Relaxed point defects in VB (Cmcm)

Each is one defect in a periodic cell, named by the atoms that it adds and removes. Nearby atoms may have rearranged, and its site needn't be the most stable one. Unless it was free, the lattice is the bulk crystal's, which may come from another functional.

Ni in place of one V atom (B48NiV47), relaxed in r2SCAN:
96
Lattice="-6.0611 -8.0039 0 -6.0611 8.0039 0 6.0611 0 -8.8721" pbc="T T T"
Ni 0 -6.916 -8.133
B -3.029 -4.504 -8.133
B 0 -4.47 -8.133
V -1.511 -2.811 -8.133
V 1.511 -2.811 -8.133
B -4.547 -0.515 -8.133
B -1.519 -0.495 -8.133
B 1.519 -0.495 -8.133
B 4.547 -0.515 -8.133
V -3.018 1.197 -8.133
V 0 1.182 -8.133
V 3.018 1.197 -8.133
B -3.032 3.5 -8.133
B 0 3.498 -8.133
V -1.517 5.174 -8.133
V 1.517 5.174 -8.133
B -1.513 -7.502 -6.657
V -1.515 -5.183 -6.658
B -3.028 -3.502 -6.654
B 0 -3.498 -6.66
V -6.061 -1.182 -6.657
V -3.036 -1.176 -6.662
V 0 -1.173 -6.656
V 3.036 -1.176 -6.662
B -4.548 0.502 -6.657
B -1.516 0.502 -6.652
B 1.516 0.502 -6.652
V -4.546 2.821 -6.658
V -1.515 2.821 -6.655
V 1.515 2.821 -6.655
B -3.033 4.501 -6.654
B 0 4.504 -6.653
V -3.031 -6.825 -5.176
B -3.03 -4.504 -5.176
B 0 -4.507 -5.176
V -4.549 -2.816 -5.177
V -1.515 -2.826 -5.179
B -7.575 -0.497 -5.176
B -4.547 -0.497 -5.176
B -1.516 -0.503 -5.174
B 1.516 -0.503 -5.174
V -6.061 1.188 -5.191
V -3.03 1.179 -5.176
V 0 1.181 -5.175
B -3.031 3.5 -5.176
B 0 3.499 -5.175
V -4.547 5.178 -5.179
V -1.512 5.188 -5.177
V -4.546 -5.183 -3.7
V -1.515 -5.183 -3.694
B -6.061 -3.5 -3.694
B -3.031 -3.499 -3.697
V -6.061 -1.18 -3.699
V -3.031 -1.183 -3.697
V 0 -1.18 -3.694
B -7.574 0.502 -3.699
B -4.548 0.502 -3.699
B -1.513 0.502 -3.694
B 1.513 0.502 -3.694
V -4.546 2.821 -3.694
V -1.515 2.821 -3.7
B -6.061 4.504 -3.7
B -3.031 4.505 -3.697
V -3.031 6.821 -3.697
B -6.061 -4.507 -2.218
B -3.031 -4.504 -2.217
V -7.576 -2.826 -2.215
V -4.547 -2.826 -2.215
V -1.512 -2.816 -2.217
B -7.577 -0.503 -2.22
B -4.545 -0.503 -2.22
B -1.514 -0.497 -2.217
V -9.091 1.179 -2.217
V -6.061 1.181 -2.218
V -3.031 1.179 -2.217
V 0 1.188 -2.203
B -6.061 3.499 -2.218
B -3.03 3.5 -2.217
V -4.549 5.188 -2.217
B -4.547 7.507 -2.217
V -7.577 -5.183 -0.735
V -4.546 -5.183 -0.735
B -6.061 -3.498 -0.734
B -3.033 -3.502 -0.739
V -9.097 -1.176 -0.732
V -6.061 -1.173 -0.737
V -3.025 -1.176 -0.732
B -10.609 0.502 -0.737
B -7.577 0.502 -0.741
B -4.545 0.502 -0.741
B -1.513 0.502 -0.737
V -7.576 2.821 -0.739
V -4.546 2.821 -0.739
B -6.061 4.504 -0.741
B -3.028 4.501 -0.739
V -6.061 6.821 -0.737
